Relaxed surfaces of Zr5CTe3 (C2/m)

Miller indices refer to the conventional cell with roughly a = 16.0 Å, b = 3.7 Å, c = 14.5 Å, beta = 95.4°. A slab's termination, or an adsorbate's site, needn't be the most stable one. Unless it was free, the lattice is the bulk crystal's, which may come from another functional.

A (100) slab (4 C, 12 Te and 20 Zr atoms), relaxed in r2SCAN:
36
Lattice="3.6547 0 0 0 14.3737 0 0 0 29.2247" pbc="T T F"
Te 0 12.504 7.608
Zr 1.827 10.195 7.782
Te 1.827 4.032 8.399
Te 0 7.987 8.487
Zr 0 1.806 9.25
Zr 1.827 13.268 9.858
Zr 0 10.656 10.093
Zr 0 5.513 10.259
C 1.827 1.019 10.488
Zr 1.827 8.229 10.793
Zr 1.827 3.137 11.309
C 0 12.655 11.279
Zr 0 0.442 11.929
Zr 1.827 11.742 12.462
Te 1.827 5.923 12.569
Te 0 9.36 12.852
Zr 0 3.951 13.668
Te 1.827 1.681 14.008
Te 1.827 12.693 15.217
Zr 0 10.423 15.557
Te 0 5.014 16.373
Te 1.827 8.451 16.656
Zr 1.827 2.632 16.762
Zr 0 13.932 17.296
C 0 1.719 17.946
Zr 1.827 11.237 17.916
Zr 1.827 6.145 18.431
C 1.827 13.354 18.737
Zr 0 8.861 18.966
Zr 0 3.718 19.132
Zr 1.827 1.106 19.366
Zr 0 12.568 19.974
Te 0 6.387 20.738
Te 1.827 10.341 20.826
Zr 1.827 4.179 21.443
Te 0 1.869 21.617

A (001) slab (2 C, 6 Te and 10 Zr atoms), relaxed in r2SCAN:
18
Lattice="3.6547 0 0 -1.8274 7.8395 0 0 0 27.0903" pbc="T T F"
Te 0 6.433 7.565
Zr 1.827 4.176 7.904
Te 0 2.107 8.713
Zr 1.827 7.274 9.708
Zr 0 4.765 10.169
Zr 1.827 2.323 11.212
Te 0 7.239 11.943
C 0 3.537 12.126
Zr 1.827 4.958 12.795
Zr 0 2.881 14.296
C 1.827 4.303 14.965
Te 1.827 0.6 15.147
Zr 0 5.516 15.878
Zr 1.827 3.075 16.921
Zr 0 0.565 17.382
Te 1.827 5.732 18.378
Zr 0 3.663 19.186
Te 1.827 1.407 19.526

A (11-2) slab (8 C, 24 Te and 40 Zr atoms), relaxed in r2SCAN with the first 26 atoms held:
72
Lattice="8.0496 0 0 -2.5613 15.9208 0 0 0 27.5854" pbc="T T F"
Te 6.566 5.406 11.598
C 1.807 2.175 11.923
Zr 1.183 10.269 12.028
Zr 3.149 15.417 12.14
Zr 6.24 8.226 12.238
Zr 0.157 13.374 12.35
C 2.094 5.547 12.456
Te 5.385 2.317 12.781
Zr 2.931 0.493 13.024
Te -1.467 10.997 13.075
Te -2.238 14.937 13.06
Zr 2.771 3.684 13.528
Zr 0.21 2.01 13.672
Zr 2.862 7.257 13.914
Zr 0.301 5.583 14.057
Te 2.749 10.25 14.525
Te 1.978 14.19 14.511
Zr 0.141 8.774 14.562
Te 5.736 6.95 14.805
C 0.978 3.72 15.13
Zr 0.353 11.813 15.235
Zr 4.881 1.041 15.347
Zr 5.411 9.77 15.445
Zr -0.672 14.919 15.557
C 1.264 7.092 15.662
Te 4.556 3.861 15.987
Te 3.079 11.213 7.486
Te -0.487 4.02 7.793
Te 4.4 7.082 7.861
Zr 2.04 2.57 8.014
Zr 4.632 4.197 8.143
Zr 1.857 5.704 8.208
Zr 2.127 8.716 8.878
Zr 3.793 13.617 8.947
C 2.59 0.875 9.123
Zr -0.996 6.602 9.055
Zr 1.02 11.88 9.339
Te 6.212 0.624 9.358
C 2.857 4.106 9.458
Te -0.584 9.401 9.716
Te -1.429 13.408 9.691
Zr 1.093 14.994 9.818
Zr 0.958 0.545 10.521
Zr 3.651 2.207 10.5
Zr 3.721 5.769 10.784
Zr 1.093 4.053 10.894
Zr 0.973 7.229 11.297
Te 3.61 8.744 11.289
Te 2.886 12.607 11.37
Te 5.674 12.581 16.216
Te 7.511 0.523 16.297
Zr 2.099 2.037 16.288
Zr 1.979 5.214 16.691
Zr 7.4 3.498 16.801
Zr -0.579 7.059 17.085
Zr 2.114 8.722 17.064
Zr -0.583 10.193 17.768
Te 1.939 11.779 17.894
Te 1.095 15.786 17.869
C 0.215 5.161 18.128
Te 4.909 8.643 18.228
Zr -0.51 13.307 18.246
Zr 4.067 2.665 18.53
C 0.482 8.392 18.463
Zr 4.767 11.571 18.638
Zr 0.945 0.551 18.707
Zr 1.215 3.562 19.377
Zr 6.489 5.07 19.443
Zr 1.032 6.697 19.571
Te 6.722 2.185 19.724
Te 3.558 5.247 19.792
Te 5.482 13.975 20.099

A (11-4) slab (10 C, 30 Te and 50 Zr atoms), relaxed in r2SCAN with the first 32 atoms held:
90
Lattice="8.0496 0 0 3.829 20.0624 0 0 0 28.2968" pbc="T T F"
Te 3.71 4.154 11.774
Te 4.077 14.961 11.822
Zr 9.321 8.274 12.198
Zr 6.6 9.918 12.328
Zr 1.059 5.178 12.532
C 7.655 15.37 12.59
Te 6.713 6.886 12.705
Te 4.48 0.425 13.047
Zr 2.085 2.133 13.22
C 7.368 12.004 13.163
Zr 8.422 17.456 13.424
Zr 5.702 19.1 13.554
Te 2.896 12.412 13.93
Te 7.484 3.158 13.978
Zr 7.142 0.265 14.072
Zr 5.862 15.915 14.096
Zr 3.222 9.535 14.225
Zr 8.331 13.947 14.201
Te 2.88 6.642 14.318
Te 11.297 17.45 14.367
Zr 8.491 10.762 14.743
Zr 5.771 12.407 14.873
Zr 8.279 7.667 15.077
C 6.825 17.858 15.134
Te 5.884 9.375 15.25
Te 3.651 2.914 15.591
C 6.538 14.493 15.707
Zr 1.255 4.622 15.765
Zr 7.593 19.944 15.969
Zr 1.043 1.526 16.098
Te 6.654 5.646 16.523
Te 10.116 14.901 16.475
Te 9.959 15.247 7.737
Te 5.012 12.5 8.017
C 9.181 10.855 8.128
Zr 7.635 16.912 8.353
Zr 7.394 14.062 8.47
Te 3.972 1.665 8.622
Te 4.491 7.294 8.623
Te 5.006 18.071 8.757
Zr 10.196 12.49 8.867
Zr 4.574 15.224 9.021
Zr 4.656 4.421 9.202
Zr 1.856 9.174 9.22
Zr 7.413 11.085 9.227
Zr 1.981 6.005 9.733
Te 7.526 4.486 9.765
Zr 7.292 7.55 9.956
Zr 1.85 2.824 10.11
C 8.409 12.981 10.2
Te 9.177 18.022 10.468
Zr 6.762 19.694 10.632
C 8.155 9.551 10.67
Zr 9.274 15.03 10.898
Zr 6.526 16.605 11.014
Te 3.789 10.101 11.268
Te 0.288 0.688 11.372
Zr 3.769 17.858 11.514
Zr 4.058 7.128 11.629
Zr 6.675 13.462 11.64
Zr 9.14 11.468 11.793
Zr 5.053 18.394 16.503
Zr 6.306 2.672 16.668
Zr 7.518 16.401 16.657
Zr 2.374 12.005 16.782
Te 2.026 9.112 16.925
Te 10.404 19.762 17.029
Zr 7.667 13.257 17.283
Zr 4.919 14.832 17.398
C 2.209 0.249 17.626
Zr 7.431 10.168 17.665
Te 5.016 11.84 17.829
C 5.784 16.882 18.097
Zr 8.514 6.976 18.187
Zr 3.072 2.25 18.341
Te 2.838 5.314 18.532
Zr 8.383 3.795 18.564
Zr 0.458 0.626 19.077
Zr 5.708 5.379 19.095
Zr 6.781 18.777 19.069
Zr 9.619 14.638 19.276
Zr 3.997 17.372 19.43
Te 9.187 11.791 19.54
Te 5.873 2.506 19.674
Te 6.392 8.135 19.675
Zr 6.799 15.8 19.827
Zr 6.558 12.95 19.944
C 5.012 19.008 20.169
Te 9.181 17.362 20.28
Te 4.234 14.616 20.56

A (111) slab (8 C, 24 Te and 40 Zr atoms), relaxed in r2SCAN:
72
Lattice="8.0496 0 0 -0.0723 14.8309 0 0 0 28.4915" pbc="T T F"
Te 3.079 7.098 7.154
Zr 5.316 12.379 7.71
Te 6.822 5.326 7.768
Te 7.898 13.574 8.189
C 4.213 14.01 8.378
Zr 1.527 5.011 8.461
Zr 4.305 9.493 8.451
Zr 3.585 1.194 8.636
Te 0.965 2.277 9.366
Zr 6.143 2.952 9.435
Zr 2.551 13.06 9.386
Zr 4.594 6.273 9.488
Zr 7.301 11.154 9.696
Te 1.974 10.148 9.906
Zr 5.366 14.278 10.293
C 4.634 1.561 10.55
Te 6.195 8.596 10.487
Zr 3.422 3.589 10.668
Te 1.934 6.324 10.855
Zr 4.62 11.252 11.012
C 3.52 13.266 11.418
Te 6.036 4.814 11.626
Zr 2.789 0.557 11.685
Zr 0.667 3.841 11.891
Zr 3.577 8.515 11.899
Te 7.125 12.732 12.089
Zr 1.899 11.937 12.477
Zr 5.314 2.004 12.707
Te 0.104 1.203 12.981
Zr 3.612 5.449 13.117
Zr 6.527 10.088 13.14
Te 1.155 9.145 13.407
Zr 4.433 13.407 13.532
C 3.7 0.678 13.863
Zr 2.557 2.702 14.07
Te 5.345 7.654 14.11
Te 0.974 5.367 14.382
Zr 3.761 10.32 14.421
C 2.618 12.344 14.629
Zr 1.812 14.445 14.96
Te 5.163 3.877 15.085
Zr 7.84 2.934 15.351
Zr 2.706 7.573 15.375
Te 6.214 11.819 15.51
Zr 1.004 11.017 15.785
Zr 4.419 1.085 16.015
Te 7.242 0.29 16.403
Zr 2.741 4.507 16.593
Zr 5.651 9.181 16.6
Zr 3.529 12.465 16.806
Te 0.282 8.208 16.866
C 2.726 14.587 17.073
Zr 1.698 1.77 17.48
Te 4.384 6.697 17.636
Zr 2.896 9.432 17.824
C 1.684 11.461 17.942
Te 0.124 4.426 18.004
Zr 0.879 13.575 18.198
Te 4.344 2.874 18.585
Zr 7.066 1.867 18.795
Zr 1.724 6.749 19.004
Zr 0.175 10.07 19.056
Te 5.353 10.744 19.126
Zr 3.694 14.792 19.106
Zr 2.733 11.828 19.855
Zr 2.013 3.528 20.041
Zr 4.791 8.01 20.031
C 2.033 13.843 20.114
Te 6.397 14.278 20.303
Te 7.546 7.696 20.723
Zr 1.002 0.643 20.781
Te 3.239 5.924 21.338

A (11-3) slab (8 C, 24 Te and 40 Zr atoms), relaxed in r2SCAN with the first 32 atoms held:
72
Lattice="8.0496 0 0 -3.3909 17.7572 0 0 0 26.5853" pbc="T T F"
Zr 4.881 3.042 11.158
Te 4.556 5.931 11.278
Zr 2.032 10.995 11.5
Te 1.919 14.05 11.561
Zr 1.889 1.07 11.733
Zr 2.101 4.182 11.846
Zr 1.941 7.411 11.766
Zr -0.529 9.374 11.944
Zr -0.689 12.604 11.864
Zr -0.477 15.715 11.977
Te -0.507 2.736 12.149
Zr -0.62 5.791 12.21
Te 4.906 10.854 12.432
Zr 4.581 13.744 12.553
Te -3.127 16.62 12.875
C 0.148 7.735 13.335
C 0.435 11.148 13.25
Te 3.71 2.263 13.711
Zr 4.051 5.14 14.033
Te 3.726 8.029 14.153
Zr 1.202 13.093 14.375
Te 1.089 16.148 14.436
Zr 1.059 3.168 14.608
Zr 1.111 9.509 14.641
Zr 1.271 6.28 14.721
Zr -1.518 14.702 14.739
Zr -1.358 11.472 14.819
Zr 2.085 0.056 14.852
Te 6.713 4.834 15.024
Zr -1.449 7.889 15.085
Te 4.077 12.952 15.307
Zr 3.751 15.842 15.428
Te 1.394 15.871 7.381
C 1.985 7.261 8.1
Te 5.345 3.685 8.201
Zr 5.489 0.752 8.389
Te 2.747 11.849 8.484
Te 5.825 8.893 8.835
Te 0.319 0.757 8.932
Zr 2.717 5.488 9.007
Zr 2.879 8.92 8.957
Zr 0.16 10.562 8.974
Zr 2.818 2.278 9.089
Zr -0.669 16.863 9.067
Zr 0.222 7.351 9.233
Zr 0.453 13.628 9.175
Zr 0.085 3.78 9.519
Zr 5.419 11.626 9.722
Te -2.246 14.482 9.869
C 1.177 9.122 10.431
C 0.942 5.662 10.486
Te 4.628 0.132 10.941
Te 7.395 0.995 15.644
C -0.359 13.222 16.099
C -0.594 9.761 16.154
Te 2.828 4.402 16.717
Zr 3.214 7.257 16.864
Zr 0.498 15.104 17.066
Zr 0.13 5.255 17.41
Zr 0.361 11.533 17.352
Zr 1.251 2.02 17.518
Zr -2.235 16.605 17.496
Zr 0.422 8.322 17.612
Zr 5.753 9.964 17.629
Zr -2.134 13.396 17.579
Te 3.655 0.369 17.653
Te 2.807 9.99 17.75
Te 5.885 7.034 18.101
Zr 6.534 0.374 18.197
Te 3.287 15.199 18.384
C -1.402 11.623 18.485
Te 7.239 3.012 19.205

A (511) slab (10 C, 30 Te and 50 Zr atoms), relaxed in r2SCAN:
90
Lattice="12.039 0 0 2.1706 14.6714 0 0 0 26.558" pbc="T T F"
Te 11.14 7.244 7.277
Te 4.061 5.237 7.528
Zr 9.051 5.141 7.828
Te 7.521 2.671 8.187
Zr 1.795 6.842 8.225
Zr 11.8 4.495 8.312
Te 5.777 13.777 8.619
Zr 10.235 1.832 8.917
Te 9.194 10.918 8.914
C 0.42 2.397 8.972
Zr 10.796 13.439 9.001
C 12.899 14.338 9.015
Zr 2.41 3.423 9.106
Te 2.654 9.424 9.213
Zr 11.742 9.566 9.197
Zr 13.466 12.178 9.159
Zr 0.848 0.299 9.287
Te 7.886 6.955 9.739
Zr 4.371 11.702 9.823
Zr 5.967 4.693 9.854
Zr 10.769 6.671 10.247
Te 4.596 2.204 10.582
Zr 8.925 4.151 10.571
Te 1.421 5.622 10.679
Zr 7.427 1.317 10.983
Zr 7.877 12.848 11.02
C 9.701 2.045 11.129
C 10.062 13.797 11.103
Zr 11.827 3.045 11.18
Te 6.314 10.219 11.338
Zr 12.376 14.524 11.345
Zr 10.831 11.637 11.392
Zr 9.001 9.087 11.535
Te 3.153 13.43 11.689
Zr 1.755 10.896 11.87
Te 11.878 8.754 11.991
Te 5.129 6.424 12.114
Zr 3.285 4.243 12.315
Zr 7.963 6.164 12.64
Zr 6.187 3.606 12.84
Te 1.803 1.897 12.859
Te 10.649 5.137 12.89
Zr 4.626 0.753 13.198
C 7.296 13.21 13.238
C 6.913 1.461 13.32
Zr 9.062 2.524 13.281
Zr 5.147 12.147 13.277
Zr 9.583 13.919 13.36
Te 3.561 9.535 13.668
Zr 8.022 11.066 13.718
Te 12.407 12.775 13.699
Zr 6.247 8.507 13.918
Zr 10.924 10.428 14.243
Te 9.08 8.248 14.444
Te 2.332 5.918 14.567
Zr 12.454 3.775 14.688
Te 11.056 1.241 14.869
Zr 5.208 5.584 15.023
Zr 1.834 0.147 15.213
Zr 3.379 3.035 15.166
Te 7.896 4.452 15.22
Zr 2.383 11.626 15.378
C 4.509 12.626 15.429
C 4.147 0.874 15.455
Zr 6.333 1.823 15.538
Zr 6.782 13.354 15.575
Te 12.789 9.05 15.879
Zr 5.285 10.52 15.987
Te 9.613 12.467 15.976
Zr 3.44 8.001 16.311
Zr 9.838 2.97 16.735
Zr 8.243 9.978 16.704
Te 6.323 7.717 16.819
Te 11.555 5.247 17.345
Zr 13.362 14.372 17.271
Zr 0.744 2.493 17.399
Zr 2.467 5.105 17.361
C 1.311 0.333 17.543
Zr 11.8 11.248 17.452
Zr 3.414 1.232 17.557
Te 5.015 3.753 17.644
C 13.79 12.274 17.586
Zr 3.975 12.839 17.641
Te 8.433 0.895 17.939
Zr 2.41 10.176 18.246
Zr 12.414 7.83 18.333
Te 6.689 12 18.371
Zr 5.158 9.53 18.73
Te 10.149 9.434 19.03
Te 3.069 7.427 19.281

A (310) slab (8 C, 24 Te and 40 Zr atoms), relaxed in r2SCAN:
72
Lattice="9.5661 0 0 -0.759 14.3537 0 0 0 26.6289" pbc="T T F"
Te 2.411 4.311 7.41
Te 5.981 1.817 7.691
Zr 8.685 0.999 7.924
Te 6.818 6.178 8.145
Zr 0.139 5.845 8.294
C 8.171 13.304 8.324
Zr -0.341 11.393 8.446
Te 1.035 8.611 8.507
Zr 2.8 10.801 8.742
Zr 6.28 12.416 8.903
Zr 7.785 3.612 9.314
Zr 4.744 4.162 9.253
Zr 7.856 8.721 9.381
Zr 1.17 2.654 9.5
Te 5.198 9.712 9.717
Te 1.855 13.136 9.765
C 8.738 1.643 10.081
Zr 8.565 13.85 10.463
Zr 6.542 0.945 10.62
Te 3.71 1.902 10.702
Te 0.435 5.077 10.937
Zr 0.869 10.595 11.043
C 6.348 13.135 10.991
Zr 7.293 6.034 11.145
Te 4.38 6.215 11.268
Zr 7.337 11.07 11.413
Zr 4.273 12.131 11.55
Zr 8.635 2.515 12.204
Zr 5.719 3.569 12.201
Te 8.731 8.423 12.161
Zr 2.704 4.082 12.329
Zr 5.782 8.593 12.492
Te 3.04 9.577 12.739
C 6.635 1.512 12.902
Te -0.142 12.662 12.984
Zr 6.45 13.662 13.22
Zr 4.451 0.802 13.409
Te 1.477 1.802 13.645
C 4.267 12.953 13.727
Te 7.862 4.887 13.89
Zr 5.12 5.871 14.137
Zr 8.197 10.383 14.299
Zr 5.182 10.896 14.428
Zr 2.266 11.95 14.425
Te 2.171 6.041 14.468
Zr 6.628 2.333 15.078
Zr 3.565 3.394 15.216
Te 6.521 8.249 15.361
Zr 3.609 8.431 15.484
C 4.554 1.329 15.638
Zr 0.466 3.869 15.586
Te 0.9 9.388 15.692
Te 7.191 12.563 15.927
Zr 4.359 13.519 16.008
Zr 2.336 0.615 16.166
C 2.163 12.822 16.548
Te 9.047 1.329 16.864
Te 5.703 4.752 16.911
Zr 0.166 11.811 17.128
Zr 3.046 5.744 17.248
Zr 3.116 10.853 17.315
Zr 6.158 10.302 17.376
Zr 4.621 2.049 17.726
Zr 8.102 3.663 17.887
Te 0.301 5.853 18.122
Zr 1.677 3.072 18.183
C 2.731 1.161 18.305
Zr 1.197 8.619 18.335
Te 4.084 8.286 18.484
Zr 2.217 13.466 18.705
Te 4.92 12.647 18.938
Te 8.49 10.153 19.219

A (11-5) slab (10 C, 30 Te and 50 Zr atoms), relaxed in r2SCAN with the first 38 atoms held:
90
Lattice="8.0496 0 0 2.9994 22.6941 0 0 0 27.4731" pbc="T T F"
Te 4.077 16.318 11.421
Te 3.726 11.264 11.552
Zr 9.161 12.819 11.65
Zr 2.914 0.969 11.999
Te 8.309 21.947 12.019
C 7.655 16.81 12.138
Zr 4.051 8.438 12.168
Zr 9.321 9.715 12.545
Zr 6.6 11.364 12.49
Te 8.314 2.073 12.638
Te 3.71 5.573 12.585
Zr 8.422 18.976 12.734
Zr 5.702 20.625 12.678
C 7.368 13.53 13.085
Zr 2.922 21.902 13.055
Zr 1.059 6.677 13.224
Te 6.713 8.393 13.205
Zr 5.862 17.521 13.574
Te 3.247 19.076 13.671
Te 2.896 14.022 13.802
Zr 8.331 15.577 13.899
Zr 2.085 3.728 14.249
Te 4.48 2.011 14.268
Zr 3.222 11.196 14.418
C 6.825 19.568 14.388
Zr 5.771 14.122 14.739
Te 2.88 8.332 14.835
Zr 8.491 12.473 14.795
Zr 1.873 0.689 14.928
Te 7.484 4.831 14.888
Zr 7.593 21.735 14.984
Zr 7.142 1.966 15.305
C 6.538 16.288 15.335
Zr 8.279 9.435 15.474
Te 5.884 11.151 15.454
Zr 5.032 20.279 15.824
Te 10.467 21.835 15.921
Te 10.116 16.78 16.052
Te 9.879 16.148 7.277
Zr 7.575 17.878 7.751
Te 4.933 13.405 7.999
Te 4.952 19.018 8.027
C 9.088 11.748 8.141
Zr 7.318 15.034 8.161
Zr 2.037 13.496 8.616
Zr 4.472 16.224 8.604
Te 4.487 8.345 9.137
Zr 7.352 12.124 9.24
Zr 1.833 10.28 9.474
Te 3.924 2.753 9.708
Te 9.166 19.173 9.71
Zr 6.705 20.652 9.872
Zr 4.647 5.544 9.996
C 8.355 14.144 9.961
Zr 1.977 7.166 10.352
Zr 7.28 8.731 10.398
Zr 6.5 17.806 10.421
Te 4.145 21.98 10.365
Te 7.521 5.661 10.528
Zr 9.272 16.245 10.45
Zr 3.739 19.135 10.797
C 8.136 10.8 10.872
Zr 1.828 4.053 11.113
Zr 6.672 14.802 11.401
Zr 7.521 18.296 16.072
Zr 1.316 6.351 16.36
C 6.057 22.298 16.601
Zr 2.404 13.964 16.676
Te 3.673 4.743 16.945
Zr 4.921 16.853 17.023
Zr 3.914 1.673 17.075
Zr 1.167 3.239 17.122
Te 1.999 11.118 17.109
Zr 7.693 15.292 17.052
Zr 6.547 4.86 17.477
C 5.838 18.954 17.512
Zr 7.488 12.447 17.601
Te 7.269 7.651 17.765
Te 5.027 13.925 17.764
Zr 1.311 0.124 17.999
Zr 6.841 20.975 18.233
Te 6.706 2.059 18.336
Zr 9.721 16.874 18.869
Zr 4.106 19.602 18.858
Zr 6.875 18.064 19.312
C 5.105 21.35 19.332
Te 9.241 14.08 19.446
Te 9.26 19.693 19.474
Zr 6.618 15.22 19.722
Te 4.314 16.95 20.196

A (311) slab (8 C, 24 Te and 40 Zr atoms), relaxed in r2SCAN with the first 30 atoms held:
72
Lattice="9.5661 0 0 1.3354 14.7708 0 0 0 26.635" pbc="T T F"
Te 9.358 12.896 11.133
Te 2.256 6.026 11.219
Zr 3.609 3.228 11.505
Zr 6.459 13.729 11.546
C 4.555 1.135 11.672
Zr 0.572 3.703 11.731
Zr 8.235 10.353 11.995
C 4.253 12.921 12.055
Zr 2.348 0.327 12.18
Zr 5.198 10.828 12.221
Te 6.551 8.03 12.508
Te 9.015 1.16 12.594
Zr 2.21 11.848 12.617
Zr 3.623 8.183 12.733
Te 5.804 4.169 13.317
Te 0.909 9.172 13.318
Zr 3.09 5.158 13.902
Zr 4.502 1.493 14.018
Te 7.263 12.181 14.041
Te 9.728 5.311 14.127
Zr 1.515 2.513 14.414
Zr 4.365 13.014 14.455
C 2.46 0.42 14.58
Zr 8.044 2.988 14.64
Zr 6.141 9.638 14.904
C 2.158 12.206 14.963
Zr 3.103 10.113 15.13
Zr 1.589 14.383 15.089
Te 4.457 7.315 15.416
Te 6.921 0.445 15.502
Te 9.789 4.904 7.018
Te 1.686 13.44 7.753
Te 4.648 6.56 8.009
Zr 7.522 6.276 8.185
Zr 8.549 2.835 8.687
Zr 5.66 3.819 8.69
Zr 2.606 4.429 8.846
C 6.594 1.733 8.922
Zr 8.439 14.388 8.901
Te 8.544 8.881 9.028
Zr 10.28 11.226 9.107
C 6.309 13.626 9.224
Zr 4.427 1.046 9.397
Zr 7.14 11.511 9.352
Te 1.561 1.818 9.592
Zr 5.702 8.824 9.81
Zr 4.249 12.693 9.753
Te 3.025 9.948 10.247
Te 7.874 4.922 10.563
Zr 5.154 5.911 10.927
Zr 6.596 2.167 11.282
Zr 9.683 11.174 15.353
Zr 1.559 7.43 15.708
Te 8.405 8.419 16.072
Te 3.688 3.393 16.388
Zr 1.011 4.517 16.825
Zr 2.464 0.648 16.882
Te 5.152 11.523 17.043
Zr 2.286 12.295 17.238
Zr 9.139 1.83 17.283
C 1.739 14.486 17.411
Zr 5.999 2.115 17.528
Te 7.735 4.46 17.607
C 9.685 11.608 17.713
Zr 9.175 13.724 17.734
Zr 4.107 8.912 17.789
Zr 1.052 9.522 17.945
Zr 7.73 10.506 17.948
Zr 8.757 7.065 18.45
Te 2.065 6.781 18.626
Te 6.362 14.672 18.882
Te 6.49 8.437 19.617

A (512) slab (10 C, 30 Te and 50 Zr atoms), relaxed in r2SCAN:
90
Lattice="12.039 0 0 4.9443 15.3488 0 0 0 24.5701" pbc="T T F"
Te 6.111 0.377 7.378
Te 15.095 9.536 7.435
Te 10.039 11.431 7.402
Te 16.514 14.237 7.502
Te 2.652 3.188 7.574
Te 6.522 6.769 7.681
Zr 8.03 9.274 7.679
Zr 13.617 14.42 7.683
Zr 7.689 2.852 7.896
Zr 10.339 1.576 7.965
C 9.774 3.739 8.038
Zr 10.815 8.602 8.04
Zr 9.272 5.875 8.255
Zr 12.78 11.099 8.26
C 11.49 6.438 8.386
Zr 1.277 0.923 8.452
Zr 11.924 4.312 8.455
Zr 13.486 7.426 8.647
Zr 4.957 8.571 9.632
Zr 10.944 13.482 9.581
Te 8.212 14.614 9.662
Zr 4.78 1.939 9.774
Te 6.899 10.78 9.858
Zr 7.734 0.671 9.999
C 6.948 2.864 10.019
Te 3.611 6.004 9.955
Zr 6.455 5.042 10.237
Zr 7.927 7.902 10.249
Te 13.8 12.943 10.182
Zr 9.801 10.423 10.269
Zr 9.262 3.567 10.393
Zr 15.623 15.176 10.392
Te 12.085 2.362 10.543
C 8.731 5.756 10.485
Te 12.497 9.363 10.491
Zr 10.867 6.727 10.667
Zr 2.063 0.855 11.885
Zr 8.113 12.56 11.937
Te 5.42 13.582 11.918
C 4.201 1.935 12.02
Zr 14.304 7.757 11.962
Te 12.883 5.315 12.123
Zr 9.914 15.107 12.14
Te 4.158 9.905 12.187
Zr 6.473 2.641 12.268
Zr 3.677 4.134 12.302
Te 9.306 1.461 12.448
Zr 5.181 7.017 12.43
Te 10.937 12.219 12.383
C 5.95 4.841 12.55
Zr 6.981 9.565 12.633
Zr 12.829 14.368 12.608
Zr 8.087 5.921 12.685
Te 9.674 8.543 12.652
Zr 11.323 0.048 13.903
Te 10.104 4.414 14.027
C 1.42 1.02 14.085
Te 14.636 12.762 14.079
Zr 12.928 3.209 14.177
Zr 11.51 6.948 14.178
Zr 3.695 1.733 14.333
Zr 5.294 11.702 14.301
Zr 7.167 14.223 14.321
Te 13.333 9.181 14.388
Te 6.539 0.771 14.615
C 3.202 3.912 14.551
Zr 2.417 6.105 14.571
Te 8.196 11.344 14.712
Zr 5.371 4.836 14.796
Te 6.882 7.511 14.908
Zr 10.138 13.554 14.938
Zr 4.151 8.643 14.989
Zr 13.647 14.698 15.923
Zr 10.266 2.464 16.115
Zr 8.873 5.852 16.118
C 10.7 0.338 16.184
Zr 0.879 0.901 16.315
Zr 14.353 11.026 16.31
C 12.415 3.037 16.532
Zr 16.319 13.522 16.53
Zr 11.851 5.199 16.605
Zr 2.461 3.924 16.674
Te 3.629 0.007 16.889
Zr 13.517 7.705 16.887
Zr 7.065 12.85 16.891
Te 7.498 3.587 16.996
Te 10.62 7.888 17.068
Te 12.039 12.589 17.135
Te 4.04 6.399 17.192
Te 5.055 10.694 17.168
